Relaxed structures from a DFT study of Cu on Al's site in LaAlO3 (R-3c)

They can include metastable forms and reference structures, such as a clean host or a free molecule. Learned potentials proposed many of the starting structures, and made any amorphous part.

A periodic cell (31 Al, 1 Cu, 32 La and 96 O atoms, charge -1, net moment 1 μB), relaxed in r2SCAN:
160
Lattice="0 0 -13.1111 0 -12.3986 4.3704 -10.7375 6.1993 4.3704" pbc="T T T"
O -1.414 -0.623 -11.999
La -2.678 1.544 -12.014
O -0.194 -4.69 -9.793
O -1.272 -2.207 -9.837
La -5.361 0.002 -9.831
O -2.855 -0.016 -9.81
Al -0.007 -3.114 -8.743
Al -2.686 1.547 -8.735
O -2.498 -6.182 -7.684
O -4.102 -4.007 -7.654
La -2.689 -1.556 -7.651
O -5.187 -1.539 -7.654
O -7.863 3.107 -7.688
O -9.474 5.256 -7.69
O -1.422 -8.66 -7.64
O -4.103 -8.344 -7.623
O -6.783 -3.719 -7.625
O -1.423 -3.717 -7.623
O -6.794 0.641 -7.643
O -1.474 0.629 -7.612
O -9.478 0.945 -7.618
O -4.125 0.942 -7.639
Al -0.008 -9.296 -6.56
Al -2.685 -4.656 -6.561
Al -5.369 0 -6.555
Al -8.059 4.608 -6.583
Al -0.04 -0.016 -6.526
O -1.261 -10.239 -5.469
O -3.942 -9.945 -5.473
La -2.682 -7.753 -5.46
O -3.947 -5.607 -5.512
O -6.634 -5.309 -5.478
O -1.265 -5.299 -5.468
La -10.728 -3.107 -5.458
La -5.377 -3.103 -5.469
O -1.271 -0.962 -5.477
O -6.638 -0.928 -5.485
O -9.32 -0.654 -5.469
O -3.944 -0.642 -5.47
La -8.051 1.536 -5.461
La -2.696 1.553 -5.459
O -9.336 3.651 -5.51
O -5.539 -7.775 -5.436
O -0.175 -7.759 -5.441
O -8.213 -3.118 -5.436
O -2.868 -3.126 -5.436
O -5.534 1.526 -5.434
Al -5.361 -6.2 -4.383
Al -8.051 -1.552 -4.368
Al -2.685 -1.55 -4.37
Al -5.373 3.1 -4.372
O -5.156 -4.615 -3.36
La -5.362 -9.292 -3.279
O -2.514 -9.282 -3.3
O -4.096 -7.098 -3.28
O -6.773 -6.814 -3.266
O -1.417 -6.814 -3.256
La -2.674 -4.652 -3.281
O -10.561 -4.644 -3.293
O -1.426 -2.457 -3.271
O -6.776 -2.434 -3.285
O -9.476 -2.165 -3.269
O -4.099 -2.137 -3.263
La -10.732 -0.002 -3.275
O -7.886 0.021 -3.305
La -5.375 0.008 -3.275
O -2.502 0.027 -3.304
O -9.479 2.191 -3.268
O -4.105 2.2 -3.272
O -6.793 2.487 -3.261
O -10.575 4.652 -3.308
La -8.037 -4.649 -3.226
Al -2.685 -7.749 -2.185
Al -5.33 -3.083 -2.214
Al -0.001 -3.099 -2.185
Al -8.054 1.55 -2.185
O -6.513 -4.028 -1.199
O -3.953 -8.684 -1.114
O -6.63 -8.422 -1.109
O -1.274 -8.399 -1.089
O -8.277 -6.341 -1.129
La -10.708 -6.197 -1.07
La -5.397 -6.185 -1.091
O -2.856 -6.216 -1.07
La -0.008 -6.206 -1.091
O -1.245 -4.041 -1.101
O -9.334 -3.707 -1.123
O -3.896 -3.728 -1.129
La -8.044 -1.579 -1.065
O -5.532 -1.552 -1.062
O -0.183 -1.56 -1.086
La -2.681 -1.543 -1.089
O -9.315 0.613 -1.109
O -3.947 0.618 -1.117
O -6.628 0.909 -1.102
La -10.732 3.092 -1.095
O -8.221 3.08 -1.065
La -5.375 3.102 -1.095
O -0.214 -10.882 -1.01
Al -0.009 -9.298 0.013
Cu -8.054 -4.649 0
Al -2.684 -4.646 -0.006
Al -10.735 0 0.002
Al -5.363 0.015 0.003
Al -8.057 4.652 -0.002
O -1.423 -9.891 1.142
La -8.064 -7.72 1.066
O -5.195 -7.738 1.071
La -2.688 -7.744 1.091
O -6.774 -5.591 1.124
O -1.428 -5.553 1.103
O -4.109 -5.259 1.099
La -10.711 -3.113 1.091
La -5.399 -3.101 1.07
O -2.515 -3.083 1.07
La -0.009 -3.101 1.09
O -7.83 -2.957 1.13
O -9.477 -0.876 1.109
O -4.098 -0.892 1.097
O -6.772 -0.551 1.141
O -10.574 1.574 1.064
La -8.057 1.564 1.091
O -5.176 1.591 1.053
O -6.788 3.754 1.099
O -9.47 4.028 1.115
O -9.595 -5.27 1.2
Al -2.685 -10.842 2.191
Al -5.362 -6.202 2.19
Al -0.006 -6.203 2.189
Al -8.049 -1.508 2.213
Al -2.685 -1.55 2.185
La -8.07 -4.649 3.226
O -6.63 2.156 3.248
O -1.268 -11.491 3.284
O -2.872 -9.316 3.314
O -1.267 -7.154 3.253
O -6.631 -7.134 3.269
O -9.331 -6.864 3.286
O -3.948 -6.838 3.27
O -5.547 -4.654 3.294
La -2.692 -4.643 3.274
O -9.334 -2.484 3.266
O -3.956 -2.476 3.259
O -6.634 -2.156 3.32
O -8.244 -0.007 3.318
O -9.314 2.459 3.273
Al -2.685 -7.749 4.371
Al -5.374 -3.094 4.37
Al -8.054 1.55 4.371
Al -10.734 6.194 4.371
O -7.894 -6.18 5.436
O -10.568 -1.524 5.437
La -10.731 -6.195 5.469
La -5.38 -6.192 5.458
O -9.474 -3.989 5.479
La -8.054 -1.556 5.467
Al -5.364 -9.294 6.552
Al -8.054 -4.649 6.556
La -8.054 -7.742 7.645
O -9.324 -5.579 7.626

A periodic cell (31 Al, 1 Cu, 32 La and 96 O atoms, charge -2), relaxed in r2SCAN:
160
Lattice="0 0 -13.1111 0 -12.3986 4.3704 -10.7375 6.1993 4.3704" pbc="T T T"
O -1.431 -0.576 -11.952
Al -0.005 -6.201 -10.921
Al -2.684 -1.546 -10.921
O -1.241 -7.132 -9.804
O -0.154 -4.656 -9.823
La -2.669 -4.64 -9.831
O -1.27 -2.189 -9.825
O -2.871 -0.01 -9.804
La 0 -0.019 -9.831
O -6.554 2.156 -9.795
Al -0.006 -12.349 -8.706
Al -2.684 -7.749 -8.739
Al -0.001 -3.1 -8.74
Al -8.008 1.529 -8.706
Al -2.685 1.548 -8.739
O -4.114 -4.041 -7.674
O -1.427 -3.744 -7.658
O -1.439 -8.691 -7.646
La -5.36 -6.2 -7.643
O -2.518 -6.209 -7.641
La -0.002 -6.181 -7.649
O -6.791 -3.697 -7.634
La -2.669 -1.559 -7.649
O -5.176 -1.549 -7.649
O -6.801 0.594 -7.636
O -1.436 0.633 -7.639
O -4.126 0.94 -7.649
O -7.84 3.076 -7.581
O -9.464 5.281 -7.64
Al -5.361 -9.3 -6.551
Al -0.001 -9.299 -6.555
Al -2.689 -4.647 -6.559
Al -5.37 0 -6.555
Al -8.05 4.646 -6.55
O -1.244 -10.243 -5.46
O -3.911 -9.918 -5.479
O -0.2 -7.765 -5.471
O -5.534 -7.748 -5.463
La -2.697 -7.737 -5.458
O -9.302 -5.554 -5.467
O -3.952 -5.566 -5.469
O -6.626 -5.272 -5.459
O -1.275 -5.282 -5.469
La -10.733 -3.092 -5.467
O -8.223 -3.097 -5.458
La -5.375 -3.109 -5.463
O -2.899 -3.077 -5.528
O -6.613 -0.941 -5.461
O -1.251 -0.905 -5.466
O -9.303 -0.634 -5.471
O -3.939 -0.595 -5.474
O -5.563 1.548 -5.46
La -8.07 1.558 -5.46
O -9.313 3.743 -5.452
La -0.001 -3.1 -5.346
Al -5.37 -6.2 -4.37
Al -8.054 -1.549 -4.371
Al -2.731 -1.53 -4.403
Al -5.371 3.099 -4.369
O -1.585 -2.455 -3.365
La -5.364 -9.291 -3.276
O -2.516 -9.302 -3.282
La -0.006 -9.308 -3.272
O -4.113 -7.128 -3.28
O -6.787 -6.833 -3.27
O -1.437 -6.845 -3.272
La -8.042 -4.662 -3.281
O -5.205 -4.651 -3.277
O -10.539 -4.635 -3.268
O -6.828 -2.482 -3.261
O -9.495 -2.157 -3.28
O -4.185 -2.157 -3.315
O -7.868 0.009 -3.306
La -5.374 0.009 -3.272
O -2.528 0.016 -3.272
O -9.469 2.188 -3.284
O -4.116 2.179 -3.279
O -6.789 2.475 -3.271
La -8.07 4.639 -3.279
O -10.585 4.655 -3.287
La -2.631 -4.616 -3.241
Al -2.69 -7.757 -2.18
Al -5.378 -3.099 -2.189
Cu -0.001 -3.1 -2.184
Al -8.055 1.545 -2.189
O -9.308 0.575 -1.158
La -2.669 -10.845 -1.088
O -0.159 -10.843 -1.1
O -3.948 -8.703 -1.106
O -6.625 -8.359 -1.066
O -1.258 -8.383 -1.094
O -2.908 -6.251 -1.055
O -8.222 -6.191 -1.098
La -5.379 -6.2 -1.097
La -0.003 -6.136 -1.129
O -6.628 -4.024 -1.087
O -9.3 -3.708 -1.093
O -3.961 -3.73 -1.099
La -8.043 -1.551 -1.093
O -5.544 -1.554 -1.087
La -2.629 -1.58 -1.129
O -3.945 0.63 -1.092
O -6.626 0.909 -1.102
O -8.211 3.085 -1.097
La -5.374 3.083 -1.087
O -1.349 -4.149 -1.001
O -0.233 -1.408 -1.001
Al -0.001 -9.299 0.001
Al -8.055 -4.651 0
Al -2.726 -4.68 0.034
Al -10.733 -0.051 -0.033
Al -5.37 0 0.001
La -0.001 -3.1 0.978
O -10.506 1.407 1.002
O -9.39 4.148 1.002
O -1.434 -9.924 1.088
La -2.681 -7.759 1.094
O -5.179 -7.748 1.092
O -6.809 -5.593 1.094
O -9.498 -5.267 1.064
O -4.141 -5.258 1.102
O -7.862 -3.121 1.108
La -5.365 -3.084 1.089
O -2.528 -3.086 1.098
O -9.464 -0.994 1.058
O -4.114 -0.91 1.103
O -6.794 -0.631 1.093
La -8.111 1.579 1.13
O -5.195 1.553 1.088
La -2.696 1.55 1.094
O -6.778 3.729 1.1
La -10.736 6.135 1.13
O -1.473 -5.599 1.162
Al -2.689 -10.842 2.19
Al -10.734 -6.198 2.181
Al -5.37 -6.2 2.186
Al -8.05 -1.558 2.182
O -9.266 -6.8 3.21
La -8.108 4.615 3.242
O -1.275 -11.405 3.313
O -2.877 -9.278 3.264
O -6.598 -7.141 3.27
O -3.93 -6.806 3.278
O -5.561 -4.652 3.28
La -8.058 -4.64 3.278
O -9.305 -2.475 3.284
O -3.95 -2.476 3.273
O -6.623 -2.18 3.281
O -8.211 -0.017 3.274
La -5.365 -0.009 3.274
O -9.154 2.454 3.366
Al -8.013 -7.72 4.337
Al -5.369 -3.1 4.37
O -7.831 -6.148 5.427
O -4.111 -8.375 5.459
O -9.481 -4.017 5.466
O -10.58 -1.556 5.471
La -8.07 -1.554 5.459
O -9.488 0.905 5.468
Al -8.049 -4.643 6.552

The perfect supercell (66 Al, 66 La and 198 O atoms), relaxed in r2SCAN:
330
Lattice="-8.0532 10.8488 -8.7407 -8.0532 -10.8488 8.7407 5.3688 9.299 13.1111" pbc="T T T"
O -6.632 8.386 -5.463
O -9.316 8.666 -5.46
La -8.054 10.849 -5.463
Al -8.054 7.749 -4.37
O -10.576 4.648 -3.275
La -8.054 4.65 -3.278
O -5.207 4.648 -3.275
O -6.791 6.833 -3.28
O -9.476 7.112 -3.278
O -4.107 7.113 -3.278
O -7.891 9.297 -3.275
La -5.369 9.299 -3.278
O -6.791 11.762 -3.278
Al -10.738 6.2 -2.185
Al -5.369 6.2 -2.185
Al -8.054 10.849 -2.185
O -13.585 3.102 -1.095
La -10.738 3.1 -1.093
O -8.216 3.102 -1.095
La -5.369 3.1 -1.093
O -2.847 3.102 -1.095
O -12.001 5.287 -1.093
O -6.632 5.287 -1.093
O -9.316 5.566 -1.09
O -3.947 5.566 -1.09
La -8.054 7.75 -1.093
La -2.685 7.75 -1.093
O -5.532 7.751 -1.095
O -3.947 9.936 -1.093
O -6.632 10.216 -1.09
La -5.369 12.399 -1.092
Al -10.738 0 0
Al -5.369 0 0
Al -0.001 0 0
Al -8.054 4.65 0
Al -2.685 4.65 0
Al -5.369 9.299 0
O -14.844 -0.916 1.09
O -9.475 -0.916 1.09
O -4.107 -0.916 1.09
O -12.16 -0.636 1.093
O -6.791 -0.637 1.093
O -1.422 -0.636 1.093
La -13.422 1.55 1.093
O -10.576 1.548 1.095
La -8.054 1.55 1.093
O -5.207 1.548 1.095
La -2.685 1.55 1.093
O 0.162 1.548 1.095
O -12.16 3.733 1.09
O -6.791 3.733 1.09
O -1.422 3.733 1.09
O -9.476 4.013 1.093
O -4.107 4.013 1.093
La -10.738 6.199 1.093
O -7.891 6.198 1.095
La -5.369 6.199 1.093
O -2.523 6.198 1.095
O -9.476 8.383 1.09
O -4.107 8.383 1.09
O -6.791 8.662 1.093
La -8.054 10.849 1.093
O -5.207 10.847 1.095
La -2.685 10.849 1.093
O -6.791 13.032 1.09
O -4.107 13.312 1.093
La -5.369 15.498 1.093
O -4.107 17.682 1.09
Al -13.422 -1.549 2.185
Al -8.054 -1.55 2.185
Al -2.685 -1.549 2.185
Al -10.738 3.1 2.185
Al -5.369 3.1 2.185
Al 0 3.1 2.185
Al -8.054 7.749 2.185
Al -2.685 7.749 2.185
Al -5.369 12.399 2.185
O -9.316 -2.462 3.278
O -3.947 -2.462 3.278
O -12.001 -2.183 3.28
O -6.632 -2.183 3.28
O -13.585 0.002 3.275
La -10.738 0 3.278
O -8.216 0.002 3.275
La -5.369 0 3.278
O -2.847 0.002 3.275
O -12 2.187 3.278
O -6.632 2.187 3.278
O -1.263 2.187 3.278
O -9.316 2.466 3.28
O -3.947 2.466 3.28
La -8.054 4.65 3.278
La -2.685 4.65 3.278
O -10.9 4.651 3.275
O -5.532 4.652 3.275
O -0.163 4.651 3.275
O -9.316 6.836 3.278
O -3.947 6.836 3.278
O -6.632 7.116 3.28
O -1.263 7.116 3.28
O -8.216 9.301 3.275
La -5.369 9.299 3.278
O -2.847 9.301 3.275
O -6.632 11.486 3.278
O -1.263 11.486 3.278
O -3.947 11.766 3.28
La -2.685 13.949 3.278
O -5.532 13.951 3.275
O -3.947 16.135 3.278
Al -10.738 -3.099 4.37
Al -5.369 -3.099 4.37
Al -13.422 1.55 4.37
Al -8.054 1.55 4.37
Al -2.685 1.55 4.37
Al -10.738 6.2 4.37
Al -5.369 6.2 4.37
Al -0.001 6.2 4.37
Al -8.054 10.849 4.37
Al -2.685 10.849 4.37
Al -5.369 15.499 4.37
La -10.738 -6.199 5.463
O -7.891 -6.201 5.466
La -5.369 -6.199 5.463
O -9.475 -4.016 5.46
O -4.107 -4.016 5.46
O -6.791 -3.736 5.463
O -10.576 -1.551 5.465
O -5.207 -1.551 5.466
La -8.054 -1.55 5.463
La -2.685 -1.55 5.463
O -12.16 0.634 5.461
O -6.791 0.634 5.461
O -1.422 0.633 5.461
O -9.476 0.913 5.463
O -4.107 0.913 5.463
O -13.26 3.098 5.466
La -10.738 3.1 5.463
O -7.891 3.098 5.466
La -5.369 3.1 5.463
O -2.523 3.098 5.466
La 0 3.1 5.463
O -9.476 5.283 5.461
O -4.107 5.283 5.461
O 1.262 5.283 5.461
O -12.16 5.563 5.463
O -6.791 5.563 5.463
O -1.423 5.563 5.463
O -10.576 7.748 5.466
La -8.054 7.749 5.463
O -5.207 7.748 5.466
La -2.685 7.749 5.463
O 0.162 7.748 5.466
O -6.791 9.932 5.461
O -1.423 9.933 5.461
O -9.476 10.212 5.463
O -4.107 10.212 5.463
O -7.891 12.397 5.466
La -5.369 12.399 5.463
O -2.523 12.397 5.466
La 0 12.399 5.463
O -4.107 14.582 5.461
O -1.423 14.862 5.463
La -2.685 17.048 5.463
Al -8.054 -4.649 6.556
Al -10.738 0 6.556
Al -5.369 0 6.556
Al -8.054 4.65 6.556
Al -2.685 4.65 6.556
Al 2.684 4.65 6.556
Al -5.369 9.299 6.556
Al -0.001 9.299 6.556
Al -2.685 13.949 6.556
La -8.054 -7.749 7.648
O -9.316 -5.562 7.648
O -8.216 -3.098 7.646
La -5.369 -3.099 7.648
O -2.847 -3.098 7.646
O -6.632 -0.913 7.648
O -1.263 -0.913 7.648
O -10.9 1.552 7.646
La -8.054 1.55 7.648
O -5.532 1.552 7.646
La -2.685 1.55 7.648
O -0.163 1.552 7.646
O -9.316 3.737 7.648
O -3.947 3.737 7.648
O 1.422 3.737 7.648
La -10.738 6.2 7.648
O -8.216 6.201 7.646
La -5.369 6.2 7.648
O -2.847 6.201 7.646
La -0.001 6.2 7.648
O 2.521 6.201 7.646
O -6.632 8.386 7.648
O -1.263 8.386 7.648
La -8.054 10.849 7.648
La -2.685 10.849 7.648
O -5.532 10.851 7.646
O -0.163 10.851 7.646
O -3.947 13.036 7.648
La -5.369 15.499 7.648
O -2.847 15.5 7.646
La -0.001 15.499 7.648
O -6.632 -5.283 7.651
O -9.316 -0.633 7.651
O -3.947 -0.633 7.651
O -12 4.016 7.651
O -6.632 4.016 7.651
O -1.263 4.017 7.651
O -9.316 8.666 7.651
O -3.947 8.666 7.651
O 1.421 8.666 7.651
O -6.632 13.316 7.651
O -1.263 13.315 7.651
Al -5.369 -6.199 8.741
Al -8.054 -1.55 8.741
Al -2.685 -1.55 8.741
Al -10.738 3.1 8.741
Al -5.369 3.1 8.741
Al -0.001 3.1 8.741
Al -8.054 7.75 8.741
Al -2.685 7.75 8.741
Al 2.684 7.749 8.741
Al -5.369 12.399 8.741
Al -0.001 12.399 8.741
O -6.791 -6.836 9.833
O -5.207 -4.651 9.836
La -8.054 -4.649 9.833
O -6.791 -2.466 9.831
O -9.476 -2.187 9.833
O -4.107 -2.186 9.833
O -7.891 -0.002 9.836
La -5.369 0 9.833
O -2.523 -0.002 9.836
O -9.476 2.183 9.831
O -4.107 2.183 9.831
O -6.792 2.463 9.833
O -1.423 2.463 9.833
O -10.576 4.648 9.836
La -8.054 4.65 9.833
O -5.207 4.648 9.836
La -2.685 4.65 9.833
O 0.162 4.648 9.836
O -6.791 6.833 9.831
O -1.423 6.833 9.831
O -9.476 7.113 9.833
O -4.107 7.113 9.833
O 1.262 7.113 9.833
O -7.891 9.298 9.836
La -5.369 9.299 9.833
O -2.523 9.298 9.836
La 0 9.299 9.833
O 2.846 9.298 9.836
O -4.107 11.483 9.831
O 1.262 11.483 9.831
O -6.791 11.762 9.833
O -1.422 11.762 9.833
Al -5.369 -3.099 10.926
Al -8.054 1.55 10.926
Al -2.685 1.55 10.926
Al -10.738 6.2 10.926
Al -5.369 6.2 10.926
Al -0.001 6.2 10.926
Al -8.054 10.849 10.926
Al -2.685 10.849 10.926
Al 2.684 10.849 10.926
O -6.632 -8.382 12.021
La -5.369 -6.199 12.019
O -6.632 -4.013 12.019
O -3.947 -3.733 12.021
La -8.054 -1.549 12.019
O -5.532 -1.548 12.016
La -2.685 -1.549 12.019
O -3.947 0.637 12.019
O -6.632 0.917 12.021
O -1.263 0.917 12.021
O -8.216 3.102 12.016
La -5.369 3.1 12.019
O -2.847 3.102 12.016
La -0.001 3.1 12.019
O -6.632 5.287 12.019
O -1.263 5.287 12.019
O -9.316 5.566 12.021
O -3.947 5.566 12.021
O 1.421 5.566 12.021
La -8.054 7.75 12.019
La -2.685 7.75 12.019
La 2.684 7.75 12.019
O -10.9 7.751 12.016
O -5.532 7.751 12.016
O -0.163 7.751 12.016
O -9.316 9.936 12.019
O -3.947 9.936 12.019
O 1.421 9.936 12.019
O -6.632 10.216 12.021
O -1.263 10.216 12.021
O 4.106 10.216 12.021
Al -5.369 0 13.111
Al -8.054 4.65 13.111
Al -2.685 4.65 13.111
La -5.369 -3.1 14.204
O -4.107 -0.916 14.201
O -6.791 -0.636 14.204
O -5.207 1.548 14.206
La -2.685 1.55 14.204
O -6.791 3.733 14.201
O -1.422 3.733 14.201
O -4.107 4.013 14.204
O 1.262 4.013 14.204
O -7.891 6.198 14.206
La -5.369 6.2 14.204
O -2.523 6.198 14.206
La 0 6.2 14.204
O 2.846 6.198 14.206
Al -2.685 -1.55 15.296
Al -5.369 3.1 15.296
Al -0.001 3.1 15.296
O -3.947 -2.463 16.389
La -5.369 0.001 16.389
O -2.847 0.002 16.386
O -6.632 2.187 16.389
O -1.263 2.187 16.389
O -3.947 2.467 16.391
O -5.532 4.652 16.386
La -2.685 4.65 16.389
O -0.163 4.652 16.386
Al -2.685 1.55 17.482
La -2.685 -1.55 18.574
O -1.422 0.634 18.572
O -4.107 0.913 18.574
